Relaxed structures: Fm-3m PbF2(111) on F-43m CdS(111)A

4 cells of PbF2(111) on 4 of CdS(111)A, with [1-10] along [10-1]; the film is strained by −0.5% and −0.5% in the plane and +0.7% along its normal. The learned potential PET-MAD placed the film on the substrate, for up to three pairs of terminations. DFT then relaxed up to 6 Å on each side of the interface, with the rest of the substrate held and the rest of the film rigid, and the same atoms of each slab alone.

The interface (28 Cd, 48 F, 24 Pb and 28 S atoms), relaxed in r2SCAN+rVV10:
128
Lattice="8.2902 0 0 -4.1451 7.1795 0 0 0 56" pbc="T T F"
Cd 2.061 1.176 6.778
S 2.071 5.981 7.595
S 4.052 2.338 7.744
S 0.082 2.338 7.765
S -2.072 6.07 7.773
Cd 6.21 3.574 8.396
Cd 2.069 3.78 8.701
Cd 0.167 7.077 8.707
Cd 3.975 7.074 8.712
S 6.218 3.588 11.007
S 2.072 3.595 11.209
S 0.005 7.177 11.213
S 4.141 7.179 11.217
Cd 2.072 1.197 11.992
Cd 6.218 1.197 11.992
Cd 0 4.786 11.992
Cd 4.145 4.786 11.992
S 2.072 1.197 14.53
S 6.218 1.197 14.53
S 0 4.786 14.53
S 4.145 4.786 14.53
Cd 0 2.393 15.376
Cd 4.145 2.393 15.376
Cd -2.073 5.983 15.376
Cd 2.072 5.983 15.376
S 0 2.393 17.915
S 4.145 2.393 17.915
S -2.073 5.983 17.915
S 2.072 5.983 17.915
Cd 0 0 18.761
Cd 4.145 0 18.761
Cd -2.073 3.59 18.761
Cd 2.072 3.59 18.761
S 0 0 21.299
S 4.145 0 21.299
S -2.073 3.59 21.299
S 2.072 3.59 21.299
Cd 2.072 1.197 22.145
Cd 6.218 1.197 22.145
Cd 0 4.786 22.145
Cd 4.145 4.786 22.145
S 2.074 1.194 24.669
S 6.231 1.192 24.669
S 0.003 4.786 24.718
S 4.151 4.793 24.669
Cd 4.155 2.392 25.441
Cd 0.009 2.362 25.56
Cd -2.091 5.997 25.561
Cd 2.104 5.995 25.558
S 4.161 2.395 28.005
S 0.016 2.174 28.099
S -2.261 6.103 28.1
S 2.28 6.095 28.096
Cd -1.932 3.668 28.28
Cd 1.966 3.662 28.279
Cd 0.012 7.035 28.28
F 4.162 0.012 30.611
F -2.064 3.587 30.61
F 2.098 3.588 30.61
F 0.017 0.001 31.008
Pb 0.016 2.359 31.391
Pb 4.162 2.395 31.42
Pb -2.088 6.002 31.39
Pb 2.12 6.002 31.39
F 2.135 1.224 32.292
F 6.187 1.224 32.291
F 4.161 4.735 32.292
F 0.018 4.789 32.309
F 0.017 2.378 33.898
F 4.162 2.393 33.912
F -2.07 5.992 33.897
F 2.103 5.991 33.897
Pb 2.088 1.197 34.804
Pb 6.235 1.197 34.803
Pb 0.016 4.787 34.772
Pb 4.162 4.787 34.804
F 0.017 0.001 35.665
F 4.162 0.001 35.665
F -2.056 3.591 35.665
F 2.089 3.591 35.665
F 2.09 1.198 37.363
F 6.234 1.198 37.363
F 0.017 4.788 37.363
F 4.162 4.788 37.363
Pb 0.017 0.001 38.227
Pb 4.162 0.001 38.227
Pb -2.056 3.591 38.227
Pb 2.09 3.591 38.227
F 0.017 2.394 39.091
F 4.162 2.394 39.091
F -2.056 5.984 39.091
F 2.089 5.984 39.091
F 0.017 0.001 40.789
F 4.162 0.001 40.789
F -2.056 3.591 40.789
F 2.09 3.591 40.789
Pb 0.017 2.394 41.653
Pb 4.162 2.394 41.653
Pb -2.056 5.984 41.653
Pb 2.09 5.984 41.653
F 2.089 1.198 42.517
F 6.234 1.198 42.517
F 0.017 4.788 42.517
F 4.162 4.788 42.517
F 0.017 2.394 44.215
F 4.162 2.394 44.215
F -2.056 5.984 44.215
F 2.09 5.984 44.215
Pb 2.086 1.201 45.097
Pb 6.231 1.201 45.097
Pb 0.014 4.791 45.097
Pb 4.159 4.791 45.097
F 0.018 0.005 46.03
F 4.163 0.005 46.03
F -2.054 3.594 46.03
F 2.091 3.594 46.03
F 2.089 1.203 47.569
F 6.234 1.203 47.569
F 0.016 4.792 47.569
F 4.161 4.792 47.569
Pb 0.012 0.006 48.506
Pb 4.157 0.006 48.506
Pb -2.061 3.595 48.506
Pb 2.084 3.595 48.506
F 0.017 2.401 49.198
F 4.162 2.401 49.198
F -2.055 5.99 49.198
F 2.09 5.99 49.198

The strained slab of Fm-3m PbF2(111) alone (48 F and 24 Pb atoms), relaxed in r2SCAN+rVV10:
72
Lattice="8.2902 0 0 -4.1451 7.1795 0 0 0 32" pbc="T T F"
F 0.019 0.002 6.788
F 4.164 0.004 6.789
F -2.053 3.593 6.79
F 2.091 3.594 6.786
Pb 0.017 2.394 7.465
Pb 4.163 2.395 7.466
Pb -2.055 5.985 7.467
Pb 2.089 5.984 7.466
F 2.092 1.201 8.388
F 6.237 1.199 8.386
F 0.02 4.789 8.387
F 4.164 4.789 8.388
F 0.018 2.395 9.916
F 4.165 2.395 9.915
F -2.053 5.986 9.916
F 2.091 5.985 9.916
Pb 2.091 1.199 10.851
Pb 6.236 1.198 10.851
Pb 0.019 4.788 10.851
Pb 4.164 4.788 10.851
F 0.02 0.002 11.723
F 4.165 0.002 11.723
F -2.053 3.592 11.723
F 2.093 3.592 11.723
F 2.093 1.199 13.42
F 6.238 1.199 13.42
F 0.02 4.788 13.42
F 4.165 4.788 13.42
Pb 0.02 0.002 14.284
Pb 4.165 0.002 14.284
Pb -2.053 3.592 14.284
Pb 2.093 3.592 14.284
F 0.02 2.395 15.149
F 4.165 2.395 15.149
F -2.053 5.985 15.149
F 2.092 5.985 15.149
F 0.02 0.002 16.846
F 4.165 0.002 16.846
F -2.053 3.592 16.846
F 2.093 3.592 16.846
Pb 0.02 2.395 17.71
Pb 4.165 2.395 17.71
Pb -2.053 5.985 17.71
Pb 2.093 5.985 17.71
F 2.092 1.199 18.575
F 6.238 1.199 18.575
F 0.02 4.788 18.575
F 4.165 4.788 18.575
F 0.02 2.395 20.272
F 4.165 2.395 20.272
F -2.053 5.985 20.272
F 2.093 5.985 20.272
Pb 2.089 1.202 21.154
Pb 6.234 1.202 21.154
Pb 0.017 4.791 21.154
Pb 4.162 4.791 21.154
F 0.021 0.005 22.087
F 4.166 0.005 22.087
F -2.051 3.595 22.087
F 2.094 3.595 22.087
F 2.092 1.203 23.626
F 6.237 1.203 23.626
F 0.019 4.793 23.626
F 4.165 4.793 23.626
Pb 0.015 0.006 24.563
Pb 4.16 0.006 24.563
Pb -2.058 3.596 24.563
Pb 2.087 3.596 24.563
F 0.02 2.401 25.256
F 4.165 2.401 25.256
F -2.052 5.991 25.256
F 2.093 5.991 25.256

The interface (28 Cd, 48 F, 24 Pb and 28 S atoms), relaxed in r2SCAN+rVV10:
128
Lattice="8.2902 0 0 -4.1451 7.1795 0 0 0 56" pbc="T T F"
S 4.142 2.344 6.722
S -2.031 6.013 6.725
S 2.023 6.007 6.722
Cd 4.143 0.003 7.676
Cd 2.458 3.814 7.718
Cd 5.827 3.816 7.712
Cd 4.139 6.735 7.714
S -0.002 0.014 10.205
S 4.142 0 10.241
S -2.066 3.585 10.205
S 2.059 3.585 10.208
Cd 2.086 1.189 11.047
Cd 6.199 1.188 11.046
Cd -0.005 4.804 11.047
Cd 4.142 4.788 11.065
S 2.072 1.197 13.588
S 6.218 1.197 13.588
S 0 4.786 13.588
S 4.145 4.786 13.588
Cd 0 2.393 14.434
Cd 4.145 2.393 14.434
Cd -2.073 5.983 14.434
Cd 2.072 5.983 14.434
S 0 2.393 16.973
S 4.145 2.393 16.973
S -2.073 5.983 16.973
S 2.072 5.983 16.973
Cd 0 0 17.819
Cd 4.145 0 17.819
Cd -2.073 3.59 17.819
Cd 2.072 3.59 17.819
S 0 0 20.357
S 4.145 0 20.357
S -2.073 3.59 20.357
S 2.072 3.59 20.357
Cd 2.072 1.197 21.203
Cd 6.218 1.197 21.203
Cd 0 4.786 21.203
Cd 4.145 4.786 21.203
S 2.072 1.197 23.742
S 6.218 1.197 23.742
S 0 4.786 23.742
S 4.145 4.786 23.742
Cd 4.152 2.383 24.537
Cd 2.073 5.991 24.451
Cd -2.07 5.986 24.62
Cd 0.001 2.384 24.705
S 1.991 5.996 26.929
S 4.149 2.335 27.052
S -2.125 5.951 27.188
S -0.004 2.283 27.293
Cd -0.017 7.145 27.781
Cd 2.06 3.609 27.859
Cd 6.148 3.545 27.996
Cd 4.004 6.929 28.148
S 3.511 4.606 29.649
F 0.24 6.995 29.987
F -1.667 3.657 30.165
F 0.061 0.417 30.289
Pb -1.904 6.077 31.087
Pb 0.264 2.575 31.515
Pb 2.149 6.129 31.516
Pb 4.259 2.69 31.584
F 2.206 1.069 32.179
F -0.054 5.115 32.162
F 6.615 1.581 32.293
F 5.037 4.727 32.435
F 2.395 3.859 32.468
F 0.237 2.589 33.88
F 4.426 2.513 34.005
F 2.368 6.255 33.997
F -1.774 6.21 34.164
Pb 2.332 1.369 34.837
Pb 6.495 1.4 34.867
Pb 0.26 5 34.851
Pb 4.426 4.974 34.866
F 0.275 0.203 35.715
F 4.42 0.203 35.715
F -1.797 3.793 35.715
F 2.348 3.793 35.715
F 2.348 1.4 37.412
F 6.493 1.4 37.412
F 0.276 4.99 37.412
F 4.42 4.99 37.412
Pb 0.276 0.203 38.276
Pb 4.421 0.203 38.276
Pb -1.797 3.793 38.276
Pb 2.348 3.793 38.276
F 0.275 2.596 39.141
F 4.42 2.596 39.141
F -1.797 6.186 39.141
F 2.348 6.186 39.141
F 0.276 0.203 40.838
F 4.42 0.203 40.838
F -1.797 3.793 40.838
F 2.348 3.793 40.838
Pb 0.276 2.596 41.703
Pb 4.421 2.596 41.703
Pb -1.797 6.186 41.703
Pb 2.348 6.186 41.703
F 2.348 1.4 42.567
F 6.493 1.4 42.567
F 0.275 4.99 42.567
F 4.42 4.99 42.567
F 0.276 2.596 44.264
F 4.42 2.596 44.264
F -1.797 6.186 44.264
F 2.348 6.186 44.264
Pb 2.345 1.403 45.146
Pb 6.49 1.403 45.146
Pb 0.272 4.993 45.146
Pb 4.417 4.993 45.146
F 0.277 0.206 46.079
F 4.422 0.206 46.079
F -1.796 3.796 46.079
F 2.349 3.796 46.079
F 2.347 1.405 47.618
F 6.492 1.405 47.618
F 0.275 4.994 47.618
F 4.42 4.994 47.618
Pb 0.27 0.208 48.555
Pb 4.415 0.208 48.555
Pb -1.802 3.797 48.555
Pb 2.343 3.797 48.555
F 0.276 2.603 49.248
F 4.421 2.603 49.248
F -1.797 6.192 49.248
F 2.348 6.192 49.248
